Relaxed crystal structures

SrCa2P2 (P-3m1), relaxed in LAK:
{"group": "P-3m1", "cell": {"a": 4.703, "c": 7.54}, "sites": [["Sr", "1a", 0, 0, 0], ["Ca", "2d", "1/3", "2/3", 0.3548], ["P", "2d", "1/3", "2/3", 0.7528]]}

Sr13Ca27Al2P28 (P3), relaxed in LAK:
{"group": "P3", "cell": {"a": 12.424, "c": 14.963}, "sites": [["Al", "1a", 0, 0, 0.9733], ["Sr", "3d", 0.2944, 0.8628, 0.004], ["Sr", "3d", 0.7196, 0.1465, 0.0037], ["P", "1c", "2/3", "1/3", 0.1395], ["P", "3d", 0.2629, 0.0546, 0.1285], ["P", "3d", 0.3691, 0.467, 0.122], ["Ca", "1b", "1/3", "2/3", 0.1761], ["Ca", "3d", 0.1697, 0.2157, 0.1577], ["Ca", "3d", 0.4914, 0.0952, 0.1811], ["Al", "1c", "2/3", "1/3", 0.3176], ["Ca", "3d", 0.248, 0.0561, 0.3192], ["Ca", "3d", 0.3702, 0.4644, 0.3182], ["P", "1b", "1/3", "2/3", 0.3749], ["P", "3d", 0.1818, 0.2346, 0.3747], ["P", "3d", 0.5045, 0.1228, 0.3706], ["Sr", "1a", 0, 0, 0.4945], ["Sr", "3d", 0.2826, 0.8535, 0.5019], ["Sr", "3d", 0.7152, 0.1492, 0.4995], ["P", "1c", "2/3", "1/3", 0.627], ["P", "3d", 0.2403, 0.0462, 0.6237], ["P", "3d", 0.3798, 0.4752, 0.6236], ["Ca", "1b", "1/3", "2/3", 0.6799], ["Ca", "3d", 0.1899, 0.2347, 0.677], ["Ca", "3d", 0.4773, 0.0941, 0.6801], ["Ca", "1c", "2/3", "1/3", 0.8236], ["Ca", "3d", 0.2387, 0.0464, 0.826], ["Ca", "3d", 0.3766, 0.4721, 0.8265], ["P", "1b", "1/3", "2/3", 0.8771], ["P", "3d", 0.1865, 0.232, 0.8793], ["P", "3d", 0.4793, 0.0956, 0.8789]]}

NaSr13Ca27AlP28 (P3), no spin, relaxed in LAK:
{"group": "P3", "cell": {"a": 12.411, "c": 15}, "sites": [["Na", "1a", 0, 0, 1.0003], ["Sr", "3d", 0.285, 0.8574, 0.0003], ["Sr", "3d", 0.7164, 0.1383, 0.0005], ["P", "1c", "2/3", "1/3", 0.1385], ["P", "3d", 0.2447, 0.0511, 0.1249], ["P", "3d", 0.3774, 0.4737, 0.1238], ["Ca", "1b", "1/3", "2/3", 0.1768], ["Ca", "3d", 0.1824, 0.2318, 0.1727], ["Ca", "3d", 0.48, 0.096, 0.1756], ["Al", "1c", "2/3", "1/3", 0.3116], ["Ca", "3d", 0.2443, 0.0549, 0.3209], ["Ca", "3d", 0.3803, 0.4719, 0.3204], ["P", "1b", "1/3", "2/3", 0.3758], ["P", "3d", 0.1861, 0.239, 0.3754], ["P", "3d", 0.5014, 0.1251, 0.3663], ["Sr", "1a", 0, 0, 0.4987], ["Sr", "3d", 0.2796, 0.8513, 0.5027], ["Sr", "3d", 0.7122, 0.1495, 0.4984], ["P", "1c", "2/3", "1/3", 0.6269], ["P", "3d", 0.2377, 0.0457, 0.6221], ["P", "3d", 0.3852, 0.4788, 0.6209], ["Ca", "1b", "1/3", "2/3", 0.6779], ["Ca", "3d", 0.1937, 0.2389, 0.6772], ["Ca", "3d", 0.4735, 0.0959, 0.6809], ["Ca", "1c", "2/3", "1/3", 0.8255], ["Ca", "3d", 0.2312, 0.0453, 0.8276], ["Ca", "3d", 0.3846, 0.4792, 0.8228], ["P", "1b", "1/3", "2/3", 0.876], ["P", "3d", 0.1959, 0.2441, 0.8744], ["P", "3d", 0.4744, 0.0965, 0.8797]]}

Na3Sr24Ca46P47 (P31m), relaxed in LAK:
{"group": "P31m", "cell": {"a": 16.295, "c": 15.107}, "sites": [["Sr", "3c", 0.3341, 0, 0], ["Sr", "3c", 0.83, 0, -0.0011], ["Sr", "6d", 0.5059, 0.3352, 0.0046], ["P", "3c", 0.1659, 0, 0.1256], ["P", "3c", 0.665, 0, 0.1213], ["P", "6d", 0.4969, 0.1654, 0.1205], ["Ca", "1a", 0, 0, 0.1667], ["Na", "2b", "1/3", "2/3", 0.1727], ["Ca", "3c", 0.4959, 0, 0.1744], ["Ca", "6d", 0.1676, 0.334, 0.1751], ["Ca", "3c", 0.1701, 0, 0.3216], ["Ca", "3c", 0.6618, 0, 0.3164], ["Ca", "6d", 0.5058, 0.1731, 0.3157], ["Na", "1a", 0, 0, 0.4907], ["P", "2b", "1/3", "2/3", 0.3856], ["P", "3c", 0.497, 0, 0.3736], ["P", "6d", 0.169, 0.3343, 0.374], ["Sr", "3c", 0.3359, 0, 0.4962], ["Sr", "3c", 0.8059, 0, 0.502], ["Sr", "6d", 0.5044, 0.3367, 0.5001], ["P", "3c", 0.1607, 0, 0.6145], ["P", "3c", 0.6632, 0, 0.6273], ["P", "6d", 0.4981, 0.1665, 0.6249], ["Ca", "1a", 0, 0, 0.6864], ["Ca", "2b", "1/3", "2/3", 0.6778], ["Ca", "3c", 0.4965, 0, 0.6802], ["Ca", "6d", 0.1656, 0.3324, 0.6784], ["Ca", "3c", 0.1663, 0, 0.824], ["Ca", "3c", 0.6639, 0, 0.8256], ["Ca", "6d", 0.4994, 0.1673, 0.8244], ["P", "1a", 0, 0, 0.8798], ["P", "2b", "1/3", "2/3", 0.8753], ["P", "3c", 0.498, 0, 0.8767], ["P", "6d", 0.166, 0.3313, 0.875]]}
